Relaxed crystal structures

TlMnZrF7 (Cmcm), relaxed in PBE:
{"group": "Cmcm", "cell": {"a": 6.745, "b": 11.198, "c": 8.377}, "sites": [["Tl", "4a", 0, 0, 0], ["Mn", "4c", 0, 0.3098, 0.25], ["Zr", "4c", 0, 0.6892, 0.25], ["F", "4c", 0, 0.5052, 0.25], ["F", "8f", 0, 0.3032, 0.5066], ["F", "8g", 0.1832, 0.8449, 0.25], ["F", "8g", 0.1988, 0.1417, 0.25]]}

Ag3Zr2F14 (C2/m), relaxed in PBE:
{"group": "C2/m", "cell": {"a": 9.533, "b": 6.799, "c": 9.348, "beta": 89.06}, "sites": [["Ag", "2a", 0, 0, 0], ["Ag", "4i", 0.1849, 0, 0.6054], ["Zr", "4i", 0.4124, 0, 0.2148], ["F", "2b", 0.5, 0, 0], ["F", "2c", 0, 0, 0.5], ["F", "4i", 0.231, 0, 0.1213], ["F", "4i", 0.6135, 0, 0.2924], ["F", "8j", 0.4428, 0.296, 0.1617], ["F", "8j", 0.332, 0.1795, 0.3837]]}

FeZrF6 (Fm-3m), relaxed in PBE:
{"group": "Fm-3m", "cell": {"a": 8.211}, "sites": [["Fe", "4a", 0, 0, 0], ["Zr", "4b", 0.5, 0.5, 0.5], ["F", "24e", 0.2532, 0, 0]]}

FeZrOF5 (Cmcm), relaxed in PBE:
{"group": "Cmcm", "cell": {"a": 8.157, "b": 11.525, "c": 5.728}, "sites": [["Fe", "4c", 0, 0.0887, 0.25], ["Zr", "4c", 0, 0.6376, 0.25], ["O", "4a", 0, 0, 0], ["F", "4b", 0, 0.5, 0], ["F", "8f", 0, 0.2503, 0.4926], ["F", "8g", 0.2539, 0.1263, 0.25]]}

Fe2ZrO3F4 (Pmna), relaxed in PBE:
{"group": "Pmna", "cell": {"a": 6.077, "b": 10.958, "c": 5.791}, "sites": [["Fe", "4h", 0, 0.1456, 0.1263], ["Zr", "2d", 0, 0.5, 0], ["O", "2a", 0, 0, 0], ["O", "4g", 0.25, 0.1944, 0.25], ["F", "4h", 0, 0.3272, 0.9126], ["F", "4g", 0.25, 0.4762, 0.25]]}

FeZrOF5 (Imma), relaxed in PBE:
{"group": "Imma", "cell": {"a": 8.349, "b": 6.594, "c": 10.698}, "sites": [["Fe", "4e", 0, 0.25, 0.0618], ["Zr", "4e", 0, 0.25, 0.4407], ["O", "4a", 0, 0, 0], ["F", "4e", 0, 0.25, 0.248], ["F", "8h", 0, 0.0629, 0.6037], ["F", "8i", 0.2607, 0.25, 0.0673]]}

CrZrOF5 (Cmcm), relaxed in PBE:
{"group": "Cmcm", "cell": {"a": 8.043, "b": 11.339, "c": 5.696}, "sites": [["Cr", "4c", 0, 0.0917, 0.25], ["Zr", "4c", 0, 0.6384, 0.25], ["O", "4a", 0, 0, 0], ["F", "4b", 0, 0.5, 0], ["F", "8f", 0, 0.2456, 0.4937], ["F", "8g", 0.2512, 0.1207, 0.25]]}

FeZrOF5 (Pmc21), relaxed in PBE:
{"group": "Pmc2_1", "cell": {"a": 7.333, "b": 5.419, "c": 5.615}, "sites": [["Zr", "2a", 0, 0.2157, 0.25], ["Fe", "2b", 0.5, 0.1616, 0.3566], ["O", "2b", 0.5, 0.0965, 0.6639], ["F", "2a", 0, 0.5349, 0.0392], ["F", "4c", 0.1536, 0.0285, -0.022], ["F", "4c", 0.2731, 0.3467, 0.2708]]}

FeZrOF5 (Cmc21), relaxed in PBE:
{"group": "Cmc2_1", "cell": {"a": 8.156, "b": 11.521, "c": 5.725}, "sites": [["Fe", "4a", 0, 0.0887, 0.25], ["Zr", "4a", 0, 0.3624, 0.7535], ["O", "4a", 0, 0.0045, 0.9935], ["F", "4a", 0, 0.2469, 0.502], ["F", "4a", 0, 0.2537, 0.017], ["F", "4a", 0, 0.4976, 0.4985], ["F", "8b", 0.2539, 0.1263, 0.2527]]}
